Relaxed structures: Cmcm Pd3Te2(010) on Fm-3m NaCl(100)

1 cell of Pd3Te2(010) on 2 of NaCl(100), with [100] along [011]; the film is strained by +1.3% and −1.5% in the plane and +0.1% along its normal. The learned potential PET-MAD placed the film on the substrate, for up to three pairs of terminations. DFT then relaxed up to 6 Å on each side of the interface, with the rest of the substrate held and the rest of the film rigid, and the same atoms of each slab alone.

The interface (14 Cl, 14 Na, 12 Pd and 8 Te atoms), relaxed in r2SCAN+rVV10:
48
Lattice="3.9255 0 0 0 7.8509 0 0 0 43.2" pbc="T T F"
Cl 1.966 1.96 6.591
Cl 1.966 5.886 6.591
Na 0.003 3.925 6.697
Na 0.003 7.85 6.697
Cl 0.003 -0.001 9.436
Na 1.974 1.968 9.405
Cl 0.003 3.925 9.436
Na 1.974 5.893 9.405
Na 0 0 12.203
Cl 1.963 1.963 12.203
Na 0 3.926 12.203
Cl 1.963 5.888 12.203
Cl 0 0 14.979
Na 1.963 1.963 14.979
Cl 0 3.926 14.979
Na 1.963 5.888 14.979
Na 0 0 17.755
Cl 1.963 1.963 17.755
Na 0 3.926 17.755
Cl 1.963 5.888 17.755
Cl 0.013 0.022 20.535
Na 1.977 1.989 20.524
Na 1.977 5.906 20.526
Cl 0.014 3.947 20.561
Na 0.034 0.041 23.3
Cl 1.977 1.999 23.301
Cl 1.977 5.934 23.305
Na 0.011 3.966 23.388
Pd 2.664 1.473 25.935
Pd 2.663 6.506 25.938
Te 2.745 3.989 26.686
Te 0.683 0.065 26.928
Pd 0.743 2.569 27.987
Pd 0.743 5.412 27.987
Pd 0.698 0.067 29.607
Te 2.677 2.047 30.038
Te 2.679 5.938 30.036
Pd 0.72 3.992 30.492
Pd 0.724 1.508 32.085
Pd 0.732 6.476 32.085
Te 0.726 3.99 33.146
Te 2.692 0.067 33.265
Pd 2.686 5.46 34.347
Pd 2.69 2.524 34.352
Pd 2.696 0.066 35.899
Te 0.733 2.046 36.445
Te 0.737 5.938 36.436
Pd 2.697 3.993 36.646

The strained slab of Cmcm Pd3Te2(010) alone (12 Pd and 8 Te atoms), relaxed in r2SCAN+rVV10:
20
Lattice="3.9255 0 0 0 7.8509 0 0 0 24" pbc="T T F"
Pd 2.702 1.48 6.703
Pd 2.703 6.494 6.705
Te 2.695 3.987 7.29
Te 0.74 0.062 7.548
Pd 0.734 2.571 8.644
Pd 0.733 5.403 8.645
Pd 0.748 0.061 10.231
Te 2.71 2.038 10.661
Te 2.705 5.935 10.662
Pd 0.748 3.986 11.133
Pd 0.729 1.502 12.717
Pd 0.737 6.47 12.717
Te 0.731 3.985 13.779
Te 2.697 0.061 13.897
Pd 2.695 2.518 14.984
Pd 2.691 5.454 14.98
Pd 2.701 0.06 16.531
Te 0.738 2.04 17.077
Te 0.742 5.932 17.068
Pd 2.702 3.987 17.278

The interface (14 Cl, 14 Na, 12 Pd and 8 Te atoms), relaxed in r2SCAN+rVV10:
48
Lattice="3.9255 0 0 0 7.8509 0 0 0 43.2" pbc="T T F"
Cl 1.966 1.96 6.51
Cl 1.966 5.886 6.51
Na 0.003 3.925 6.617
Na 0.003 7.85 6.617
Na 1.974 1.968 9.324
Na 1.974 5.893 9.324
Cl 0.003 -0.001 9.355
Cl 0.003 3.925 9.355
Na 0 0 12.123
Cl 1.963 1.963 12.123
Na 0 3.926 12.123
Cl 1.963 5.888 12.123
Cl 0 0 14.898
Na 1.963 1.963 14.898
Cl 0 3.926 14.898
Na 1.963 5.888 14.898
Na 0 0 17.674
Cl 1.963 1.963 17.674
Na 0 3.926 17.674
Cl 1.963 5.888 17.674
Cl 3.922 0.011 20.453
Na 1.959 1.955 20.46
Cl 3.922 3.9 20.453
Na 1.96 5.88 20.453
Na 3.92 3.966 23.212
Cl 1.957 5.877 23.186
Na 3.92 7.788 23.211
Cl 1.956 1.951 23.336
Pd 1.946 1.941 25.981
Te 3.909 3.915 26.451
Te 3.909 7.818 26.451
Pd 1.944 5.867 26.892
Pd 1.946 0.515 28.398
Pd 1.946 3.368 28.398
Te 1.945 5.867 29.55
Te 3.909 1.942 29.656
Pd 3.908 4.446 30.731
Pd 3.907 7.289 30.729
Pd 3.911 1.943 32.316
Te 1.95 3.888 32.786
Te 1.949 7.847 32.783
Pd 3.912 5.868 33.211
Pd 3.902 0.543 34.787
Pd 3.902 3.344 34.789
Te 3.912 5.868 35.876
Te 1.938 1.944 36.166
Pd 1.948 4.454 36.715
Pd 1.948 7.281 36.712

The strained slab of Cmcm Pd3Te2(010) alone (12 Pd and 8 Te atoms), relaxed in r2SCAN+rVV10:
20
Lattice="3.9255 0 0 0 7.8509 0 0 0 24" pbc="T T F"
Pd 1.637 1.947 6.734
Te 3.649 3.905 6.827
Te 3.657 7.834 6.833
Pd 1.657 5.867 7.423
Pd 2.087 0.474 9.024
Pd 2.095 3.411 9.028
Te 1.894 5.867 10.079
Te 0.095 1.941 10.203
Pd 3.878 4.446 11.286
Pd 3.875 7.286 11.284
Pd 3.907 1.941 12.862
Te 1.946 3.886 13.332
Te 1.944 7.845 13.329
Pd 3.908 5.867 13.757
Pd 3.898 0.541 15.333
Pd 3.898 3.342 15.335
Te 3.908 5.867 16.422
Te 1.934 1.942 16.712
Pd 1.944 4.453 17.261
Pd 1.944 7.28 17.258

The interface (14 Cl, 14 Na, 12 Pd and 8 Te atoms), relaxed in r2SCAN+rVV10:
48
Lattice="3.9255 0 0 0 7.8509 0 0 0 46.08" pbc="T T F"
Cl 1.966 1.96 6.767
Cl 1.966 5.886 6.767
Na 0.003 3.925 6.874
Na 0.003 7.85 6.874
Cl 0.003 -0.001 9.613
Na 1.974 1.968 9.581
Cl 0.003 3.925 9.613
Na 1.974 5.893 9.581
Na 0 0 12.38
Cl 1.963 1.963 12.38
Na 0 3.926 12.38
Cl 1.963 5.888 12.38
Cl 0 0 15.155
Na 1.963 1.963 15.155
Cl 0 3.926 15.155
Na 1.963 5.888 15.155
Na 0 0 17.931
Cl 1.963 1.963 17.931
Na 0 3.926 17.931
Cl 1.963 5.888 17.931
Cl 3.901 0.011 20.699
Na 1.938 1.972 20.746
Cl 3.901 3.923 20.713
Na 1.938 5.888 20.709
Na 3.884 0.033 23.429
Na 3.882 3.926 23.485
Cl 1.914 5.887 23.471
Cl 1.922 1.974 23.587
Te 3.778 6.677 26.535
Pd 1.811 0.229 27.79
Pd 1.81 5.291 27.812
Pd 1.865 2.765 29.317
Te 3.806 0.884 29.568
Te 3.8 4.644 29.589
Pd 1.886 6.696 30.235
Pd 1.637 1.352 31.846
Pd 1.642 4.19 31.846
Te 1.649 6.695 32.841
Te 3.611 2.77 33.023
Pd 3.611 0.278 34.025
Pd 3.614 5.263 34.025
Pd 3.592 2.772 35.606
Te 1.632 0.726 36.274
Te 1.631 4.81 36.272
Pd 3.592 6.694 36.51
Pd 3.597 1.397 38.011
Pd 3.596 4.147 38.014
Te 1.635 2.77 39.342

The strained slab of Cmcm Pd3Te2(010) alone (12 Pd and 8 Te atoms), relaxed in r2SCAN+rVV10:
20
Lattice="3.9255 0 0 0 7.8509 0 0 0 25.92" pbc="T T F"
Te 3.663 6.697 6.529
Pd 1.7 0.235 7.836
Pd 1.7 5.308 7.835
Pd 1.697 2.772 9.352
Te 3.661 0.885 9.605
Te 3.662 4.659 9.605
Pd 1.696 6.698 10.271
Pd 1.702 1.352 11.879
Pd 1.702 4.191 11.878
Te 1.7 6.697 12.872
Te 3.663 2.772 13.054
Pd 3.663 0.279 14.056
Pd 3.665 5.264 14.056
Pd 3.643 2.773 15.637
Te 1.683 0.727 16.305
Te 1.682 4.811 16.303
Pd 3.644 6.695 16.541
Pd 3.648 1.398 18.042
Pd 3.647 4.149 18.045
Te 1.686 2.771 19.373
